Relaxed point defects in Ba3Zn5In2O11 (F-43m)

Each is one defect in a periodic cell, named by the atoms that it adds and removes. Nearby atoms may have rearranged, and its site needn't be the most stable one. Unless it was free, the lattice is the bulk crystal's, which may come from another functional.

O in place of one Zn atom (Ba12In8O45Zn19, charge -4), loosely relaxed in r2SCAN:
84
Lattice="-6.6784 -6.6784 0 6.6784 -6.6784 0 0 0 13.3569" pbc="T T T"
O 2.224 -8.887 0.023
O 0.02 -6.65 0.021
O -2.219 -4.442 0.026
Ba 0.023 -10.628 0.121
O -2.182 -8.841 0.068
Ba 4.003 -6.67 0.064
Ba -3.964 -6.628 0.138
O 2.233 -4.437 0.058
Ba 0 -2.666 0.061
Zn 1.126 -7.757 1.157
Zn -1.085 -5.542 1.156
Zn 3.366 -9.98 1.26
O 4.83 -8.508 1.752
O 1.895 -11.412 1.914
O -2.214 -11.037 2.204
O -4.364 -8.889 2.207
O 2.261 -6.634 2.222
O 0.047 -4.416 2.221
In 2.233 -4.447 2.232
O 0.013 -8.867 2.269
In -2.154 -8.824 2.251
O -2.196 -6.651 2.269
Ba 6.6 -6.75 2.927
Zn 1.238 -10.005 3.384
Zn 3.379 -7.858 3.371
Zn -3.262 -5.431 3.434
O -3.189 -3.283 3.418
Zn -1.142 -3.278 3.357
Ba 0.078 -6.613 4.043
O 4.403 -6.572 4.368
O 2.294 -4.381 4.413
O 0.115 -2.266 4.383
In -2.166 -11.152 4.467
O 0.017 -11.093 4.495
O -2.233 -8.912 4.452
In -4.468 -8.838 4.469
O -4.401 -6.653 4.487
O 1.828 -8.546 4.815
O -1.819 -4.903 4.889
Zn -3.289 -3.331 5.516
Zn -5.59 -5.601 5.625
Ba 2.968 -6.785 6.546
O 6.634 -6.714 6.642
Ba -0.087 -3.727 6.555
O -2.171 -11.086 6.666
Ba 0.069 -9.377 6.671
O -4.413 -8.841 6.668
Ba -2.681 -6.631 6.693
O -4.445 -4.452 6.717
O 0.046 -6.674 6.825
O -2.294 -2.304 6.807
Zn -1.057 -12.258 7.743
Zn -5.591 -7.728 7.742
Zn -3.326 -9.999 7.781
O -2.103 -8.775 8.85
O 0.05 -11.134 8.917
O 4.514 -6.68 8.943
O -4.464 -6.626 8.92
O 2.174 -4.499 8.885
In -4.448 -4.448 8.887
In -2.194 -2.196 8.892
O -0.004 -2.16 8.945
O 2.24 -8.918 9.022
O -2.24 -4.441 9.022
Ba 0.069 -6.611 9.406
Zn -1.061 -9.997 10.037
Zn -3.327 -7.738 10.04
Zn 3.382 -5.562 10.046
Zn 1.112 -3.295 10.048
Ba 0.034 -13.32 10.606
O 2.244 -11.105 11.147
O 4.442 -8.911 11.138
O 0.05 -8.862 11.174
In 2.217 -8.877 11.219
O 2.242 -6.687 11.181
O -2.202 -6.617 11.175
In -2.204 -4.455 11.219
O -0.015 -4.431 11.182
O -2.096 -11.195 11.28
O -4.534 -8.761 11.282
Zn -3.313 -9.973 12.318
Zn -1.097 -7.757 12.264
Zn 1.137 -5.535 12.275
O 0.034 -13.312 13.242

O in place of one Zn atom (Ba12In8O45Zn19, charge +1, atomic moments summing to 0.9 μB), loosely relaxed in r2SCAN:
84
Lattice="-6.6784 -6.6784 0 6.6784 -6.6784 0 0 0 13.3569" pbc="T T T"
Ba -0.011 -10.611 0.028
O -2.219 -8.883 0.021
O 6.65 -6.666 0.021
Ba 3.921 -6.649 0.016
O 2.197 -4.427 0.045
Ba -0.022 -2.719 0.008
Zn 3.298 -10.025 1.084
Zn 1.094 -7.767 1.105
Zn -1.116 -5.564 1.105
O 2.082 -11.252 2.104
O 4.524 -8.796 2.136
In -2.214 -8.876 2.181
O -0.039 -8.877 2.211
O -2.24 -6.729 2.171
O 2.164 -6.609 2.219
O -0.005 -4.44 2.241
In 2.172 -4.45 2.227
O -2.282 -11.06 2.255
O 2.187 -2.229 2.331
Ba 6.55 -6.711 2.838
Zn 1.075 -10.018 3.319
Zn 3.312 -7.723 3.331
Zn -3.432 -5.689 3.282
Zn -1.283 -3.446 3.284
Ba -0.026 -6.686 3.931
O -2.204 -8.875 4.439
O 4.354 -6.503 4.368
In -2.2 -11.095 4.482
O -0.03 -11.113 4.475
In -4.384 -8.859 4.519
O -4.564 -6.754 4.459
O -2.187 -4.694 4.509
O 2.187 -4.336 4.473
O 2.133 -8.799 4.556
O -0.264 -2.373 4.708
Zn -3.39 -3.444 5.418
Zn 1.08 -12.241 5.574
O -1.122 -1.577 5.575
O -1.964 -2.403 6.457
O -2.215 -11.11 6.648
Ba 2.893 -6.751 6.583
O 0.017 -13.283 6.735
Ba 0.025 -9.411 6.676
O -4.441 -8.851 6.651
O 0.058 -6.711 6.681
Ba -2.722 -6.646 6.694
O -4.436 -4.455 6.687
Ba 0.198 -4.038 6.808
Zn -1.115 -12.2 7.798
Zn -3.309 -9.985 7.789
Zn -5.571 -7.751 7.773
O -2.089 -8.764 8.792
O 2.146 -4.527 8.813
O 0.057 -11.113 8.886
O 2.36 -8.914 8.882
O 4.486 -6.729 8.868
O -4.437 -6.617 8.875
In -4.439 -4.45 8.868
O -2.198 -4.375 8.887
O -0.005 -2.184 8.906
In -2.126 -2.19 9.012
Ba 0.048 -6.698 9.439
Zn -1.089 -10.006 10.021
Zn -3.329 -7.752 10.011
Zn 3.349 -5.596 10.008
Zn 1.124 -3.308 10.051
Ba 0.047 -13.302 10.621
O 0.055 -8.888 11.136
O 2.227 -6.709 11.148
O -2.192 -6.634 11.129
O -0.021 -4.451 11.133
O -4.405 -4.419 11.086
O -2.112 -11.238 11.23
In 2.223 -8.884 11.17
In -2.185 -4.484 11.166
O -2.222 -2.241 11.176
O -4.556 -8.752 11.252
Zn -1.102 -7.783 12.242
Zn 1.122 -5.543 12.245
Zn -3.342 -10.009 12.252
O 2.204 -8.874 13.33
O -0.002 -6.654 13.343
O -2.225 -4.456 13.334
Ba -3.959 -6.676 13.353

O in place of one Zn atom (Ba12In8O45Zn19, charge -1, atomic moments summing to 0.9 μB), loosely relaxed in r2SCAN:
84
Lattice="-6.6784 -6.6784 0 6.6784 -6.6784 0 0 0 13.3569" pbc="T T T"
Ba -0.111 -10.578 0.014
O 0.001 -6.678 0.019
Ba 3.902 -6.635 0.027
O 2.182 -4.46 0.042
Ba 0.031 -2.737 0.041
Zn 3.48 -9.849 1.036
Zn 1.088 -7.846 1.145
Zn -1.13 -5.586 1.129
O 1.657 -11.687 1.64
O -0.164 -8.868 2.114
In -2.258 -8.887 2.184
O 4.622 -8.723 2.178
O -2.286 -6.693 2.199
O 2.206 -6.684 2.225
In 2.163 -4.507 2.243
O 4.361 -4.45 2.227
O 0.002 -4.502 2.262
O 2.206 -2.275 2.258
O -4.147 -4.235 2.448
Ba 6.583 -6.657 2.787
Zn 3.295 -7.794 3.43
Zn -1.07 -3.341 3.396
Zn -3.195 -5.646 3.52
Ba 0.033 -6.907 3.946
O -2.285 -8.896 4.429
O -0.113 -11.167 4.516
In -2.211 -11.128 4.477
In -4.488 -8.867 4.488
O -4.458 -6.701 4.498
O 4.455 -6.622 4.509
O 2.243 -4.418 4.461
O 0.031 -2.189 4.514
O -2.076 -4.52 4.68
O 2.155 -8.525 4.853
Zn 1.104 -12.19 5.526
Zn 3.296 -9.933 5.598
Zn 5.562 -7.75 5.616
Ba 0.038 -9.41 6.573
O 0.021 -13.306 6.692
O -2.228 -11.104 6.669
O -4.476 -8.87 6.664
Ba -2.749 -6.66 6.727
O -0.039 -6.66 6.72
Ba 2.73 -6.636 6.694
O -4.451 -4.463 6.718
Ba -0.023 -3.933 6.667
O -2.169 -2.209 6.758
Zn -1.113 -12.203 7.789
Zn -3.348 -9.987 7.786
Zn -5.581 -7.766 7.795
O -2.133 -8.767 8.814
O 2.104 -4.543 8.807
O 0.03 -11.106 8.899
In 2.196 -11.128 8.882
O 2.25 -8.904 8.943
In 4.474 -8.861 8.892
O 4.478 -6.68 8.909
O -4.482 -6.625 8.915
O -2.249 -4.42 8.934
O -0.034 -2.188 8.909
Ba 0.003 -6.685 9.419
Zn -1.103 -9.989 10.017
Zn -3.347 -7.751 10.024
Zn 3.323 -5.574 10.019
Zn 1.076 -3.329 10.018
Ba 6.649 -6.658 10.608
O 2.254 -11.096 11.107
O 4.427 -8.909 11.115
O -2.197 -6.621 11.125
O 0.024 -8.868 11.15
In 2.199 -8.875 11.161
O 2.204 -6.698 11.151
O -0.038 -4.451 11.151
O 4.536 -4.539 11.237
In -2.202 -4.449 11.153
O 2.089 -2.093 11.24
Zn 3.295 -3.339 12.249
Zn -1.12 -7.763 12.255
Zn 1.085 -5.568 12.251
O -2.291 -8.85 13.348
O 2.228 -8.871 13.322
Ba -3.967 -6.694 13.269
O 6.606 -6.711 13.312
O -2.193 -4.434 13.335

O in place of one Zn atom (Ba12In8O45Zn19, charge -3, atomic moments summing to 0.9 μB), loosely relaxed in r2SCAN:
84
Lattice="-6.6784 -6.6784 0 6.6784 -6.6784 0 0 0 13.3569" pbc="T T T"
O -2.195 -8.835 0.049
Ba 3.967 -6.651 0.043
O 0.003 -6.633 0.01
O -2.222 -4.432 0.005
O 2.224 -4.423 0.039
Ba -0.011 -2.68 0.03
Ba 0.004 -10.608 0.083
Ba -3.968 -6.634 0.104
Zn 1.121 -7.743 1.125
Zn -1.101 -5.529 1.143
Zn 3.341 -9.98 1.186
O 4.657 -8.58 1.884
O 1.964 -11.267 1.968
O -2.209 -11.043 2.199
O -4.373 -8.877 2.207
O -0.009 -8.85 2.228
In -2.169 -8.828 2.226
O -2.202 -6.656 2.248
O 2.25 -6.609 2.189
O 0.06 -4.413 2.193
In 2.239 -4.432 2.206
Ba 6.591 -6.728 2.959
Zn -1.009 -3.211 3.299
Zn 1.152 -9.995 3.35
Zn 3.387 -7.806 3.353
Zn -3.32 -5.529 3.39
O -2.849 -3.645 3.73
Ba 0.104 -6.652 4.007
O -2.226 -8.913 4.439
O 4.422 -6.561 4.383
O 2.288 -4.382 4.402
O 0.131 -2.214 4.415
In -2.173 -11.136 4.47
O 0.013 -11.094 4.497
In -4.447 -8.84 4.477
O -4.413 -6.665 4.499
O 1.963 -8.617 4.625
O -1.698 -5.061 5.034
Zn 3.358 -9.965 5.606
Zn -5.587 -5.607 5.628
Ba 2.994 -6.778 6.552
O 6.622 -6.707 6.637
Ba -0.056 -3.688 6.588
O -2.179 -11.079 6.67
O 2.22 -11.128 6.724
Ba 0.059 -9.396 6.667
O -4.419 -8.83 6.678
Ba -2.703 -6.686 6.764
O 0.086 -6.723 6.775
O -2.264 -2.269 6.81
Zn -1.063 -12.254 7.747
Zn -3.335 -9.994 7.789
Zn -5.612 -7.713 7.754
O -2.114 -8.758 8.846
O 0.037 -11.116 8.906
In 2.216 -11.123 8.902
In 4.481 -8.866 8.906
O 4.504 -6.673 8.936
O -4.488 -6.62 8.936
O 2.158 -4.491 8.883
O 2.238 -8.916 9.006
O -2.251 -4.438 9.005
O -0.014 -2.144 8.957
Ba 0.084 -6.613 9.399
Zn -1.075 -9.983 10.028
Zn 3.377 -5.556 10.038
Zn -3.341 -7.734 10.052
Zn 1.103 -3.285 10.052
Ba 0.012 -13.307 10.615
O 4.437 -8.902 11.146
O 2.23 -11.098 11.155
In 2.206 -8.862 11.194
O 0.039 -8.849 11.16
O 2.233 -6.674 11.17
O -2.214 -6.613 11.174
In -2.211 -4.456 11.198
O -0.027 -4.419 11.178
O -2.093 -11.195 11.278
O -4.557 -8.746 11.295
Zn -3.321 -9.969 12.3
Zn -1.102 -7.749 12.255
Zn 1.124 -5.527 12.263
O 0.006 -13.327 13.318
O 2.211 -8.868 13.345

O in place of one In atom (Ba12In7O45Zn20, charge -1), loosely relaxed in r2SCAN:
84
Lattice="-6.6784 -6.6784 0 6.6784 -6.6784 0 0 0 13.3569" pbc="T T T"
O -2.216 -8.875 0.02
Ba 3.953 -6.675 0.033
O -0.013 -6.647 0.025
O 0.001 -0.038 0.001
Ba -3.969 -6.723 0.061
O 2.22 -4.484 0.104
Ba 0.042 -2.776 0.054
Zn 3.313 -10.018 1.035
Zn 1.11 -7.817 1.068
Zn -1.158 -5.546 1.112
O 2.118 -11.233 2.086
O 4.544 -8.788 2.058
In -2.221 -8.91 2.176
O -0.042 -8.906 2.169
O -2.25 -6.717 2.185
O 2.197 -6.67 2.183
O 0.017 -4.475 2.209
O 4.448 -4.457 2.212
O 2.231 -2.259 2.213
In 2.207 -4.503 2.254
Ba 0.007 -13.334 2.754
Zn 1.102 -9.992 3.328
Zn 3.351 -7.734 3.329
Zn -1.095 -3.308 3.309
Zn -3.34 -5.581 3.352
Ba -0.099 -6.77 3.983
O -2.236 -8.934 4.345
O -0.018 -11.149 4.401
O -4.485 -6.708 4.424
O 2.305 -4.429 4.432
O 0.049 -2.19 4.421
In -2.146 -11.113 4.494
In -4.431 -8.847 4.468
O 2.101 -8.729 4.508
O 4.501 -6.624 4.451
O -2.098 -4.53 4.502
Zn 1.137 -12.202 5.534
Zn 3.335 -9.981 5.49
Zn -1.071 -1.094 5.555
O 2.207 -11.05 6.593
O 4.462 -8.874 6.647
Ba -0.009 -3.971 6.606
O 2.209 -2.332 6.59
O -2.044 -11.111 6.695
O -6.605 -6.684 6.667
O 0.069 -6.651 6.681
Ba 2.781 -6.63 6.698
Ba 0.259 -9.4 6.922
Ba -2.883 -6.327 7.096
Zn -3.252 -9.977 7.733
Zn 1.092 -1.259 7.731
Zn -1.019 -12.295 7.797
O 2.192 -8.468 8.849
O 2.218 -4.553 8.806
In -2.331 -2.338 8.781
O -2.046 -8.849 8.858
O -4.498 -7.008 8.943
O 4.599 -6.728 8.938
O -1.939 -4.53 8.887
O -0.098 -2.307 8.852
O 0.035 -11.099 9.123
Ba 0.08 -6.612 9.374
O 1.475 -11.362 9.638
Zn 3.422 -5.615 10.013
Zn 1.107 -3.365 9.965
Zn -3.333 -7.917 10.092
Zn -1.179 -9.958 10.2
Ba 0.091 -0.157 10.569
O 1.611 -11.036 11.011
In 2.13 -8.776 11.01
In -2.093 -4.522 11.027
O -2.418 -2.42 11.001
O -0.011 -8.741 11.135
O -2.353 -6.618 11.19
O 2.296 -6.649 11.215
O 0.032 -4.455 11.189
O 4.572 -4.577 11.338
O 2.069 -2.195 11.33
Zn -1.154 -7.695 12.265
Zn 1.144 -5.569 12.295
Zn 3.315 -3.371 12.327
O 2.165 -8.94 13.228
O -2.269 -4.491 13.235
Ba -0.068 -10.619 13.353

O in place of one In atom (Ba12In7O45Zn20, charge -3), loosely relaxed in r2SCAN:
84
Lattice="-6.6784 -6.6784 0 6.6784 -6.6784 0 0 0 13.3569" pbc="T T T"
Ba -0.087 -10.656 0.049
Ba -3.976 -6.768 0.049
O 2.203 -4.479 0.049
O -0.084 -0.084 0.062
Zn -3.367 -3.37 0.973
Zn 1.113 -7.821 1.058
Zn -1.14 -5.567 1.057
O -2.137 -2.14 2.044
In -2.219 -8.897 2.147
O -4.541 -4.542 2.098
O -0.035 -8.887 2.189
O -2.206 -6.715 2.188
O 2.197 -6.658 2.157
O 0.025 -4.488 2.16
In 2.189 -4.495 2.198
O 4.427 -4.443 2.195
O 2.236 -2.257 2.193
Ba -0.008 -0.01 2.705
Zn 1.098 -10.001 3.333
Zn 3.349 -7.751 3.267
Zn -3.321 -5.584 3.332
Zn -1.072 -3.334 3.266
Ba -0.083 -6.767 3.98
O -2.249 -8.93 4.311
O -0.036 -11.167 4.373
O -4.488 -6.719 4.368
O 4.482 -6.64 4.396
O 2.264 -4.418 4.382
O 0.044 -2.203 4.392
In -2.171 -11.12 4.453
In -4.438 -8.852 4.452
O 2.126 -8.737 4.481
O -2.055 -4.559 4.481
Zn -3.307 -3.311 5.433
Zn -5.547 -5.554 5.497
Zn -1.092 -1.101 5.511
O -4.417 -4.42 6.49
O -6.662 -6.669 6.605
O 4.446 -4.468 6.584
O -2.208 -2.214 6.613
O 2.217 -2.237 6.583
O 0.042 -6.624 6.666
Ba 2.749 -6.65 6.664
Ba 0.037 -3.922 6.662
Ba 0.365 -9.5 7.081
Ba -2.828 -6.322 7.079
Zn -3.266 -9.951 7.725
Zn -5.555 -7.798 7.727
Zn 5.564 -5.565 7.726
O -2.112 -8.789 8.846
O 2.213 -8.52 8.81
O 4.465 -6.735 8.805
O -1.836 -4.472 8.81
O 2.162 -4.519 8.775
In -2.27 -2.274 8.779
O -0.051 -2.215 8.806
O -0.136 -11.17 8.926
O -4.489 -6.812 8.928
Ba 0.06 -6.63 9.374
Zn 3.373 -5.617 9.951
Zn 1.066 -3.307 9.953
Zn -1.142 -10.05 10.066
Zn -3.37 -7.818 10.067
Ba -6.588 -6.591 10.462
O -4.291 -4.293 10.817
O 4.397 -8.958 10.998
In 2.18 -8.832 10.98
In -2.15 -4.495 10.982
O 0.032 -8.906 11.134
O 2.228 -6.67 11.141
O -2.221 -6.647 11.134
O 0.012 -4.451 11.144
O 4.517 -4.608 11.294
O 2.074 -2.162 11.296
O -5.01 -5.009 11.87
Zn -1.106 -7.79 12.205
Zn 1.115 -5.568 12.249
Zn 3.313 -3.368 12.259
O 2.206 -8.886 13.226
O -2.204 -4.472 13.226
O -0.009 -6.689 13.334
Ba 3.932 -6.707 13.292
Ba -0.021 -2.745 13.296
O -2.216 -8.897 13.351

O in place of one In atom (Ba12In7O45Zn20, charge -5), loosely relaxed in r2SCAN:
84
Lattice="-6.6784 -6.6784 0 6.6784 -6.6784 0 0 0 13.3569" pbc="T T T"
Ba -0.032 -10.661 0.039
O -2.284 -8.849 0.011
O 2.223 -8.845 0.041
O 2.11 -4.506 0.04
O -0.024 -0.038 0.063
Zn -3.324 -3.406 0.983
Zn 1.079 -7.783 1.139
Zn -1.122 -5.594 1.099
O -2.063 -2.148 2.034
In -2.276 -8.896 2.137
O -4.532 -4.567 2.113
O -0.072 -8.918 2.209
O -2.246 -6.731 2.202
O 2.188 -6.649 2.222
O 0.031 -4.549 2.229
In 2.17 -4.497 2.188
O 4.395 -4.429 2.182
O 2.182 -2.271 2.251
Ba 0.048 -0.095 2.691
Zn 3.416 -7.762 3.206
Zn 1.115 -10.009 3.328
Zn -1.043 -3.345 3.278
Zn -3.353 -5.609 3.354
Ba -0.178 -6.826 3.992
O -0.013 -11.237 4.29
O -2.28 -8.929 4.318
O 4.561 -6.643 4.328
In -2.116 -11.103 4.432
O 2.203 -8.77 4.427
O -4.504 -6.761 4.404
O 2.303 -4.427 4.388
O -2.051 -4.58 4.46
O 0.013 -2.223 4.466
In 2.204 -2.225 4.505
Zn -3.244 -3.315 5.423
Zn 1.087 -12.24 5.508
Zn 5.561 -7.763 5.567
Ba 2.629 -6.527 6.323
O -4.3 -4.539 6.42
O -0.031 -6.625 6.535
O 4.396 -4.525 6.579
O 2.171 -2.248 6.645
O -0.011 -13.32 6.666
O 4.4 -8.839 6.681
Ba -0.108 -3.969 6.784
Ba -2.791 -6.531 6.97
Ba 0.982 -9.55 7.576
Zn -3.302 -10.014 7.745
Zn -1.136 -12.171 7.785
Zn 1.054 -1.13 7.802
O 2.268 -7.575 8.538
O -1.64 -4.831 8.711
O 2.092 -4.504 8.778
O -2.163 -8.88 8.896
In 4.351 -8.73 8.909
O -4.475 -6.806 8.922
O -0.136 -2.223 8.873
O -0.13 -11.144 9.024
O 4.756 -6.653 9.116
Ba -0.075 -6.723 9.364
O 2.82 -10.051 9.462
Zn 3.01 -6.043 9.643
Zn 0.948 -3.392 9.989
Zn -3.431 -7.912 10.064
Zn -1.269 -10.132 10.167
Ba -6.41 -6.43 10.593
In -2.442 -4.55 10.754
O 0.014 -8.93 11.141
O -0.111 -4.564 11.123
In 2.184 -9.096 11.245
O 2.202 -6.83 11.237
O -2.346 -6.69 11.156
O -2.196 -2.291 11.274
O 2.02 -2.231 11.288
O -2.031 -11.266 11.561
O 2.065 -11.275 11.812
Zn -1.152 -7.801 12.193
Zn 1.059 -5.629 12.21
Zn 3.281 -3.4 12.304
Ba -0.15 -2.778 13.138
Ba 3.957 -6.679 13.198
Ba -3.968 -6.618 13.336
O -2.173 -4.519 13.287
O -0.044 -6.74 13.352

O in place of one In atom (Ba12In7O45Zn20, charge -2, atomic moments summing to 0.9 μB), loosely relaxed in r2SCAN:
84
Lattice="-6.6784 -6.6784 0 6.6784 -6.6784 0 0 0 13.3569" pbc="T T T"
Ba -0.106 -10.64 0.063
Ba -3.956 -6.788 0.059
O 2.211 -4.47 0.058
O -0.068 -0.069 0.055
Zn -1.141 -5.566 1.05
Zn -3.36 -3.366 0.967
Zn 1.115 -7.824 1.052
O -2.135 -2.138 2.032
O -4.542 -4.547 2.079
In -2.218 -8.9 2.151
O -0.033 -8.895 2.178
O -2.212 -6.715 2.175
O 2.197 -6.658 2.155
O 0.023 -4.483 2.153
In 2.191 -4.489 2.21
O 4.435 -4.45 2.188
O 2.232 -2.244 2.185
Ba -0.004 -0.006 2.731
Zn 1.107 -10 3.33
Zn 3.353 -7.75 3.269
Zn -3.316 -5.575 3.328
Zn -1.068 -3.329 3.269
Ba -0.086 -6.767 3.978
O -2.254 -8.933 4.313
O -0.028 -11.165 4.377
O -4.484 -6.709 4.371
O 4.485 -6.635 4.398
O 2.266 -4.412 4.397
O 0.046 -2.195 4.398
In -2.164 -11.122 4.457
In -4.442 -8.844 4.456
O 2.132 -8.741 4.478
O -2.052 -4.556 4.478
Zn -3.31 -3.323 5.437
Zn -5.542 -5.55 5.505
Zn -1.095 -1.099 5.513
O -4.412 -4.425 6.513
O 0.01 -13.341 6.611
O -4.46 -8.88 6.604
Ba 2.76 -6.658 6.65
O 4.456 -4.464 6.602
O -2.211 -2.219 6.613
O 0.062 -6.617 6.689
Ba 0.032 -3.914 6.656
Ba -2.828 -6.342 7.047
Ba 0.35 -9.525 7.056
Zn -3.272 -9.945 7.724
Zn -5.574 -7.772 7.745
Zn 5.56 -5.578 7.744
O 2.19 -8.532 8.817
O 4.464 -6.761 8.829
O -1.837 -4.493 8.818
O 2.158 -4.518 8.765
In -2.308 -2.315 8.753
O -0.073 -2.201 8.83
O -2.116 -8.789 8.856
O -0.119 -11.2 8.955
O -4.511 -6.782 8.959
Ba 0.063 -6.62 9.363
Zn 3.383 -5.586 9.942
Zn 1.093 -3.291 9.943
Zn -1.14 -10.055 10.06
Zn -3.373 -7.813 10.064
Ba 0.016 -13.335 10.482
O -4.33 -4.342 10.763
In 2.163 -8.76 10.979
In -2.071 -4.519 10.98
O -2.354 -2.356 10.977
O 0.038 -8.915 11.131
O -2.223 -6.645 11.134
O 2.253 -6.636 11.147
O 0.051 -4.425 11.15
O 4.527 -4.603 11.3
O 2.08 -2.146 11.301
O -5.001 -5.003 11.759
Zn -1.096 -7.786 12.2
Zn 1.128 -5.556 12.259
Zn 3.313 -3.366 12.256
O 2.193 -8.906 13.201
O -2.223 -4.488 13.2
O -2.21 -8.893 13.344
O -0.001 -6.684 13.326
Ba 3.924 -6.687 13.338
Ba -0.005 -2.757 13.336

O in place of one In atom (Ba12In7O45Zn20, charge -4, atomic moments summing to 0.9 μB), loosely relaxed in r2SCAN:
84
Lattice="-6.6784 -6.6784 0 6.6784 -6.6784 0 0 0 13.3569" pbc="T T T"
Ba 0.021 -10.662 0.023
O -2.265 -8.873 0.029
O 2.236 -8.864 0.029
O -0.014 -6.729 0.005
O 0.027 -0.067 0.049
O 2.158 -4.522 0.053
Zn -3.313 -3.385 1.028
Zn 1.112 -7.787 1.14
Zn -1.102 -5.608 1.116
O -2.05 -2.14 2.044
In -2.245 -8.912 2.14
O -4.535 -4.567 2.104
O -0.052 -8.917 2.199
O -2.249 -6.732 2.201
O 2.209 -6.65 2.225
O 0.042 -4.534 2.232
In 2.192 -4.503 2.208
O 4.417 -4.446 2.197
O 2.205 -2.267 2.245
Ba 0.057 -0.095 2.711
Zn 3.425 -7.76 3.221
Zn 1.123 -9.998 3.332
Zn -1.042 -3.343 3.3
Zn -3.35 -5.594 3.351
Ba -0.191 -6.813 3.996
O -0.005 -11.223 4.301
O -2.246 -8.937 4.318
O 4.584 -6.657 4.346
In -2.11 -11.117 4.436
O 2.18 -8.738 4.442
O -4.473 -6.74 4.435
O 2.311 -4.428 4.413
In -4.435 -8.883 4.498
O -2.088 -4.545 4.47
O 0.055 -2.233 4.465
Zn 1.079 -12.237 5.518
Zn -3.286 -3.29 5.47
Zn -1.087 -1.109 5.571
Ba 2.656 -6.563 6.295
O -0.153 -6.526 6.545
O -4.419 -4.437 6.463
O 4.438 -4.531 6.587
O 2.239 -2.238 6.639
O -6.653 -6.678 6.674
Ba -0.002 -3.934 6.709
O -2.209 -2.213 6.681
Ba -2.868 -6.385 6.976
Ba 0.55 -9.486 7.333
Zn -3.269 -10.02 7.76
Zn 5.494 -5.618 7.792
Zn 1.124 -1.136 7.801
O 1.887 -7.541 8.428
O 2.13 -4.56 8.752
O -2.136 -8.87 8.905
O -1.853 -4.548 8.895
In -2.162 -2.346 8.897
O 0.007 -2.264 8.89
O -0.19 -11.196 8.972
O 4.638 -6.867 8.987
O -4.45 -6.792 8.952
O 2.446 -9.469 9.153
Ba -0.241 -6.63 9.404
Zn 2.941 -6.199 9.552
Zn 1.067 -3.433 10.018
Zn -3.417 -7.912 10.08
Zn -1.239 -10.15 10.165
Ba 0.211 -13.141 10.537
In -2.36 -4.568 11.071
In 2.156 -9.072 11.221
O 0.004 -8.942 11.151
O 2.218 -6.847 11.219
O -2.317 -6.722 11.209
O -0.061 -4.551 11.166
O -2.253 -2.388 11.188
O 2.08 -2.257 11.319
O -1.955 -11.308 11.581
O -4.509 -4.578 11.651
Zn -1.114 -7.833 12.242
Zn 1.112 -5.642 12.221
Zn 3.352 -3.446 12.302
Ba 3.975 -6.694 13.208
Ba -0.041 -2.797 13.23
Ba -3.947 -6.661 13.35
O -2.148 -4.501 13.322

Ba in place of one O atom (Ba13In8O43Zn20, charge +2), loosely relaxed in r2SCAN:
84
Lattice="-6.6784 -6.6784 0 6.6784 -6.6784 0 0 0 13.3569" pbc="T T T"
O 1.988 -9.113 0.017
O -6.563 -6.565 0.027
Ba 3.972 -6.453 0.025
O 2.185 -4.429 0.017
O -0.025 -6.679 0.059
Zn 3.818 -9.52 0.205
Zn 1.075 -7.806 1.175
Zn -1.125 -5.541 1.19
O 4.653 -8.549 1.639
O -0.096 -9.13 2.001
In -2.305 -8.908 2.002
O -2.436 -6.724 2
O 2.257 -6.691 2.207
In 2.14 -4.481 2.175
O 4.338 -4.429 2.23
O -0.066 -4.377 2.282
O 2.199 -2.284 2.267
Ba 2.082 -10.752 2.605
Ba -0.156 -0.287 2.707
Zn 3.38 -7.982 3.336
Zn -1.381 -3.384 3.491
Zn -2.738 -6.415 3.821
Zn -0.17 -9.325 3.921
O -0.037 -11.268 4.228
Ba 0.423 -6.326 4.174
O -2.074 -8.788 4.283
O -4.56 -6.711 4.294
In 4.443 -4.619 4.439
O 2.283 -4.406 4.425
O 1.625 -8.766 4.508
O 4.38 -6.747 4.474
O -0.023 -2.334 4.504
In 2.11 -2.228 4.475
O -1.838 -5.122 4.893
Zn -3.196 -3.378 5.433
Zn 1.134 -12.208 5.518
Zn -1.132 -1.171 5.582
O -2.15 -11.135 6.588
O -4.428 -8.872 6.609
O -6.666 -6.668 6.599
O -4.407 -4.439 6.637
O -2.241 -2.252 6.743
Ba 2.816 -6.729 6.787
Ba -0.023 -3.944 6.798
Ba 0.142 -9.38 6.931
Ba -2.645 -6.701 6.912
O 0.143 -6.699 6.867
Zn -5.575 -7.775 7.733
Zn 3.35 -3.378 7.711
Zn -1.072 -12.253 7.755
O -2.121 -8.826 8.749
O 2.147 -4.56 8.802
O 0.059 -11.186 8.912
O -4.488 -6.658 8.889
O 4.511 -6.72 8.918
In -4.441 -4.496 8.856
O -2.212 -4.405 8.932
In -2.193 -2.204 8.898
O -0.034 -2.18 8.908
O 2.287 -8.93 8.952
Ba 0.076 -6.642 9.483
Zn -1.119 -10.025 9.958
Zn -3.332 -7.814 9.961
Zn 3.336 -5.617 10.025
Zn 1.095 -3.339 10.001
Ba -6.657 -6.68 10.584
O -2.173 -6.672 11.037
O 0.003 -8.864 11.065
In -2.171 -4.521 11.117
O -4.409 -4.445 11.065
In 2.151 -8.901 11.152
O -4.59 -8.76 11.2
O 2.233 -6.729 11.205
O 4.547 -4.551 11.202
O -0.012 -4.446 11.162
O 4.378 -8.97 11.395
Zn -1.082 -7.742 12.221
Zn 3.278 -3.346 12.153
Zn 1.08 -5.591 12.283
Ba -0.176 -10.623 13.091
Ba -3.926 -6.703 13.108
O -2.275 -8.881 13.242
O -2.287 -4.606 13.296
Ba 0.154 -2.694 13.355
